Relaxed structures: Fm-3m Cu(100) on Fd-3m LaRh2(100)

9 cells of Cu(100) on 2 of LaRh2(100), with [01-1] along [001]; the film is strained by +0.7% and +0.7% in the plane and −1.0% along its normal. The learned potential PET-MAD placed the film on the substrate, for up to three pairs of terminations. DFT then relaxed up to 6 Å on each side of the interface, with the rest of the substrate held and the rest of the film rigid, and the same atoms of each slab alone.

The interface (Cu63La14Rh28), relaxed in r2SCAN+rVV10:
105
Lattice="5.3938 5.3938 0 -5.3938 5.3938 0 0 0 38.4" pbc="T T F"
La -0.006 2.683 6.897
La -0.006 8.077 6.897
Rh -2.695 4.1 7.766
Rh 2.699 4.1 7.766
Rh -2.698 6.669 7.775
Rh 2.696 6.669 7.775
La -0.004 5.382 8.765
La -0.004 10.775 8.765
Rh -1.351 2.69 9.585
Rh 1.351 2.692 9.583
Rh -1.351 8.084 9.585
Rh 1.351 8.086 9.583
La -2.699 5.392 10.614
La 2.695 5.392 10.614
Rh 0.001 1.346 11.513
Rh 0.001 4.036 11.517
Rh 0.001 6.74 11.513
Rh 0.001 9.43 11.517
La -2.697 2.697 12.482
La 2.697 2.697 12.482
Rh -4.045 5.394 13.435
Rh -1.349 5.394 13.435
Rh 1.349 5.394 13.435
Rh 4.045 5.394 13.435
La 0.021 2.698 14.426
La -0.018 8.095 14.427
Rh -2.688 4.055 15.306
Rh 2.701 6.724 15.328
Rh 2.705 4.039 15.394
Rh -2.7 6.708 15.364
La 0.011 0.018 16.295
La 0.007 5.404 16.288
Rh -1.405 2.724 17.192
Rh 1.42 8.129 17.184
Rh 1.35 2.619 17.285
Rh -1.34 7.988 17.274
La 2.727 5.291 18.437
La -2.698 5.472 18.489
Rh -0.022 4.099 18.931
Rh -0.002 9.456 18.933
Rh -0.283 1.4 19.119
Rh 0.349 6.773 19.083
Cu 2.813 3.255 21.027
Cu 2.805 6.86 21.017
Cu 0.985 8.558 21.04
Cu 1.146 1.393 21.122
Cu -0.775 3.158 21.085
Cu 0.981 5.072 21.06
Cu 4.611 5.082 21.084
Cu -0.945 6.785 21.139
Cu -2.579 4.917 21.262
Cu -0.773 1.415 22.837
Cu 1.036 3.222 22.815
Cu -4.411 4.969 22.845
Cu 2.797 5.033 22.794
Cu 0.987 6.811 22.819
Cu -0.815 8.617 22.819
Cu -2.596 3.143 22.862
Cu -0.763 4.971 22.858
Cu -2.595 6.812 22.891
Cu 1.006 1.401 24.595
Cu -0.783 3.193 24.596
Cu 2.804 3.219 24.604
Cu -2.591 4.983 24.598
Cu 1.018 5.002 24.59
Cu 4.592 5.001 24.587
Cu -0.791 6.796 24.59
Cu 2.802 6.783 24.605
Cu 0.997 8.587 24.597
Cu -0.792 1.4 26.367
Cu -2.589 3.198 26.367
Cu 1.006 3.198 26.367
Cu -4.388 4.996 26.367
Cu -0.792 4.996 26.367
Cu 2.804 4.996 26.367
Cu -2.59 6.794 26.367
Cu 1.006 6.794 26.367
Cu -0.792 8.592 26.367
Cu 1.006 1.401 28.101
Cu -0.792 3.199 28.101
Cu 2.804 3.199 28.101
Cu -2.59 4.997 28.101
Cu 1.006 4.997 28.101
Cu 4.602 4.997 28.101
Cu -0.792 6.795 28.101
Cu 2.804 6.795 28.101
Cu 1.006 8.593 28.101
Cu -0.794 1.399 29.862
Cu -2.592 3.197 29.862
Cu 1.004 3.197 29.862
Cu -4.39 4.995 29.862
Cu -0.794 4.995 29.862
Cu 2.801 4.995 29.862
Cu -2.592 6.793 29.862
Cu 1.004 6.793 29.862
Cu -0.794 8.591 29.862
Cu 1.003 1.399 31.561
Cu -0.795 3.196 31.561
Cu 2.801 3.196 31.561
Cu -2.593 4.994 31.561
Cu 1.003 4.994 31.561
Cu 4.599 4.994 31.561
Cu -0.795 6.792 31.561
Cu 2.801 6.792 31.561
Cu 1.003 8.59 31.561

The strained slab of Fm-3m Cu(100) alone (Cu63), relaxed in r2SCAN+rVV10:
63
Lattice="5.3938 5.3938 0 -5.3938 5.3938 0 0 0 24" pbc="T T F"
Cu 1.021 1.359 6.747
Cu -0.777 3.157 6.746
Cu 2.817 3.158 6.747
Cu -2.575 4.955 6.747
Cu 1.02 4.957 6.746
Cu 4.616 4.956 6.747
Cu -0.779 6.754 6.747
Cu 2.818 6.754 6.746
Cu 1.02 8.552 6.746
Cu -0.778 1.36 8.456
Cu -2.575 3.158 8.456
Cu 1.02 3.158 8.456
Cu -4.373 4.955 8.456
Cu -0.778 4.956 8.456
Cu 2.818 4.956 8.456
Cu -2.576 6.754 8.456
Cu 1.02 6.754 8.456
Cu -0.778 8.552 8.456
Cu 1.02 1.36 10.222
Cu -0.777 3.158 10.222
Cu 2.818 3.158 10.222
Cu -2.575 4.956 10.222
Cu 1.02 4.956 10.222
Cu 4.616 4.956 10.222
Cu -0.778 6.754 10.222
Cu 2.818 6.754 10.222
Cu 1.02 8.552 10.222
Cu -0.777 1.36 12.002
Cu -2.575 3.158 12.002
Cu 1.02 3.158 12.002
Cu -4.373 4.956 12.002
Cu -0.777 4.956 12.002
Cu 2.818 4.956 12.002
Cu -2.575 6.754 12.002
Cu 1.02 6.754 12.002
Cu -0.777 8.552 12.002
Cu 1.02 1.361 13.736
Cu -0.778 3.159 13.736
Cu 2.818 3.159 13.736
Cu -2.576 4.957 13.736
Cu 1.02 4.957 13.736
Cu 4.616 4.957 13.736
Cu -0.778 6.755 13.736
Cu 2.818 6.755 13.736
Cu 1.02 8.553 13.736
Cu -0.78 1.359 15.497
Cu -2.578 3.157 15.497
Cu 1.018 3.157 15.497
Cu -4.376 4.955 15.497
Cu -0.78 4.955 15.497
Cu 2.816 4.955 15.497
Cu -2.578 6.753 15.497
Cu 1.018 6.753 15.497
Cu -0.78 8.551 15.497
Cu 1.017 1.359 17.196
Cu -0.781 3.156 17.196
Cu 2.815 3.156 17.196
Cu -2.579 4.954 17.196
Cu 1.017 4.954 17.196
Cu 4.613 4.954 17.196
Cu -0.781 6.752 17.196
Cu 2.815 6.752 17.196
Cu 1.017 8.55 17.196

The interface (Cu63La14Rh28), relaxed in r2SCAN+rVV10:
105
Lattice="5.3938 5.3938 0 -5.3938 5.3938 0 0 0 38.4" pbc="T T F"
Rh -2.697 4.061 7.089
Rh 2.697 4.061 7.089
Rh -2.696 6.709 7.094
Rh 2.698 6.709 7.094
La -0.008 5.398 7.471
La 5.386 5.398 7.471
Rh -1.293 2.695 8.801
Rh 1.292 2.694 8.798
Rh -1.293 8.089 8.801
Rh 1.292 8.088 8.798
La -2.702 5.391 9.687
La 2.692 5.391 9.687
Rh -0.003 1.316 10.667
Rh 0 4.071 10.671
Rh -0.003 6.71 10.667
Rh 0 9.465 10.671
La 2.695 2.696 11.592
La 2.695 8.09 11.592
Rh -4.045 5.394 12.603
Rh -1.349 5.394 12.603
Rh 1.349 5.394 12.603
Rh 4.045 5.394 12.603
La 0 2.697 13.557
La 0 8.091 13.557
Rh -2.701 4.035 14.486
Rh 2.698 4.053 14.526
Rh 2.699 6.737 14.526
Rh -2.7 6.754 14.486
La 0.149 5.395 15.424
La 5.299 5.395 15.435
Rh -1.367 2.701 16.429
Rh 1.283 2.708 16.407
Rh -1.367 8.09 16.43
Rh 1.283 8.083 16.406
La -2.699 5.396 16.984
La 2.851 5.397 17.576
Rh -0.031 4.125 18.326
Rh -0.031 6.67 18.329
Rh -0.095 1.414 18.488
Rh -0.094 9.383 18.486
La -2.821 2.966 18.884
La -2.818 7.827 18.883
Cu 1.354 5.399 20.436
Cu -1.346 5.399 20.497
Cu -5.22 5.398 20.644
Cu -0.012 3.2 20.699
Cu -0.011 7.599 20.7
Cu 3.598 4.06 20.873
Cu 3.6 6.738 20.872
Cu -3.503 3.883 21.195
Cu -3.507 6.92 21.196
Cu 1.78 3.625 22.507
Cu 0.031 5.403 22.549
Cu 1.783 7.178 22.507
Cu -1.649 3.558 22.586
Cu -1.651 7.246 22.586
Cu -0.006 1.707 22.67
Cu -0.004 9.095 22.67
Cu 3.557 5.401 22.825
Cu -3.487 5.401 22.916
Cu -1.788 1.825 24.427
Cu 1.857 1.861 24.413
Cu -3.536 3.548 24.413
Cu 0.051 3.588 24.385
Cu -1.677 5.402 24.43
Cu 1.766 5.402 24.405
Cu 0.052 7.215 24.384
Cu -1.788 8.977 24.427
Cu -5.369 5.401 24.465
Cu 0.039 1.805 26.186
Cu -1.759 3.603 26.186
Cu 1.837 3.604 26.186
Cu -3.557 5.401 26.186
Cu 0.039 5.401 26.186
Cu 3.635 5.401 26.186
Cu -1.759 7.199 26.186
Cu 1.837 7.199 26.186
Cu 0.039 8.997 26.186
Cu -1.759 1.806 27.92
Cu -3.557 3.604 27.92
Cu 0.039 3.604 27.92
Cu -5.355 5.402 27.92
Cu -1.759 5.402 27.92
Cu 1.837 5.402 27.92
Cu -3.557 7.2 27.92
Cu 0.039 7.2 27.92
Cu -1.759 8.998 27.92
Cu 0.036 1.805 29.681
Cu -1.761 3.603 29.681
Cu 1.834 3.603 29.681
Cu -3.559 5.401 29.681
Cu 0.037 5.401 29.681
Cu 3.632 5.401 29.681
Cu -1.761 7.199 29.681
Cu 1.834 7.199 29.681
Cu 0.037 8.996 29.681
Cu -1.762 1.804 31.38
Cu -3.56 3.602 31.38
Cu 0.036 3.602 31.38
Cu -5.358 5.4 31.38
Cu -1.762 5.4 31.38
Cu 1.834 5.4 31.38
Cu -3.56 7.198 31.38
Cu 0.036 7.198 31.38
Cu -1.762 8.996 31.38

The interface (Cu63La14Rh28), relaxed in r2SCAN+rVV10:
105
Lattice="5.3938 5.3938 0 -5.3938 5.3938 0 0 0 38.4" pbc="T T F"
Rh -2.634 6.378 6.777
Rh 2.76 6.378 6.777
La -0.031 0.094 7.068
La -0.031 5.488 7.068
Rh 1.351 2.643 8.308
Rh -1.355 2.663 8.329
Rh 1.351 8.037 8.308
Rh -1.355 8.057 8.329
La -2.712 5.227 9.205
La 2.682 5.227 9.205
Rh -0.004 1.339 10.134
Rh 0.004 4.075 10.118
Rh -0.004 6.732 10.134
Rh 0.004 9.469 10.118
La -2.701 7.997 11.106
La 2.693 7.997 11.106
Rh -4.045 5.394 12.073
Rh -1.349 5.394 12.073
Rh 1.349 5.394 12.073
Rh 4.045 5.394 12.073
La 0 2.697 13.026
La 0 8.091 13.026
Rh -2.697 4.045 13.98
Rh 2.697 4.045 13.98
Rh -2.697 6.742 13.98
Rh 2.697 6.742 13.98
La -5.352 5.391 14.937
La 0.045 5.39 14.873
Rh -1.33 2.632 15.878
Rh 1.39 2.664 15.915
Rh -1.33 8.146 15.875
Rh 1.39 8.111 15.911
La -2.587 5.39 16.778
La 2.773 5.391 16.79
Rh 0.036 4.043 17.646
Rh 0.036 6.739 17.644
Rh 0.067 1.337 17.808
Rh 0.07 9.444 17.806
La -2.584 2.61 18.815
La -2.578 8.17 18.814
Rh -3.53 5.393 19.33
Rh 0.781 5.393 19.591
Cu -1.328 5.39 21.027
Cu 0.52 3.5 21.185
Cu -5.124 5.39 21.206
Cu 2.523 5.39 21.234
Cu 0.519 7.281 21.189
Cu -1.299 1.862 21.357
Cu -3.165 3.728 21.351
Cu -3.165 7.052 21.35
Cu -1.299 8.918 21.358
Cu 0.526 5.389 22.87
Cu 0.469 1.789 23.04
Cu 2.27 3.57 22.978
Cu -1.284 3.669 22.974
Cu -1.284 7.11 22.975
Cu 2.27 7.209 22.979
Cu 0.47 8.991 23.041
Cu -3.122 5.39 23.072
Cu 4.09 5.39 23.073
Cu 2.273 5.389 24.744
Cu -1.325 1.819 24.764
Cu -3.103 3.584 24.765
Cu 0.491 3.608 24.753
Cu -4.91 5.39 24.79
Cu -1.282 5.389 24.76
Cu -3.103 7.195 24.765
Cu 0.491 7.17 24.753
Cu -1.325 8.96 24.764
Cu 0.488 1.793 26.538
Cu -1.31 3.591 26.538
Cu 2.286 3.591 26.538
Cu -3.108 5.389 26.538
Cu 0.488 5.389 26.538
Cu 4.084 5.389 26.538
Cu -1.31 7.187 26.538
Cu 2.286 7.187 26.538
Cu 0.488 8.985 26.538
Cu -1.311 1.794 28.272
Cu -3.108 3.592 28.272
Cu 0.487 3.592 28.272
Cu -4.907 5.39 28.272
Cu -1.311 5.39 28.272
Cu 2.285 5.39 28.272
Cu -3.108 7.188 28.272
Cu 0.487 7.188 28.272
Cu -1.311 8.986 28.272
Cu 0.485 1.793 30.033
Cu -1.313 3.591 30.033
Cu 2.283 3.591 30.033
Cu -3.111 5.388 30.033
Cu 0.485 5.388 30.033
Cu 4.081 5.388 30.033
Cu -1.313 7.186 30.033
Cu 2.283 7.186 30.033
Cu 0.485 8.984 30.033
Cu -1.313 1.792 31.732
Cu -3.111 3.59 31.732
Cu 0.484 3.59 31.732
Cu -4.909 5.388 31.732
Cu -1.313 5.388 31.732
Cu 2.282 5.388 31.732
Cu -3.111 7.186 31.732
Cu 0.484 7.186 31.732
Cu -1.313 8.984 31.732
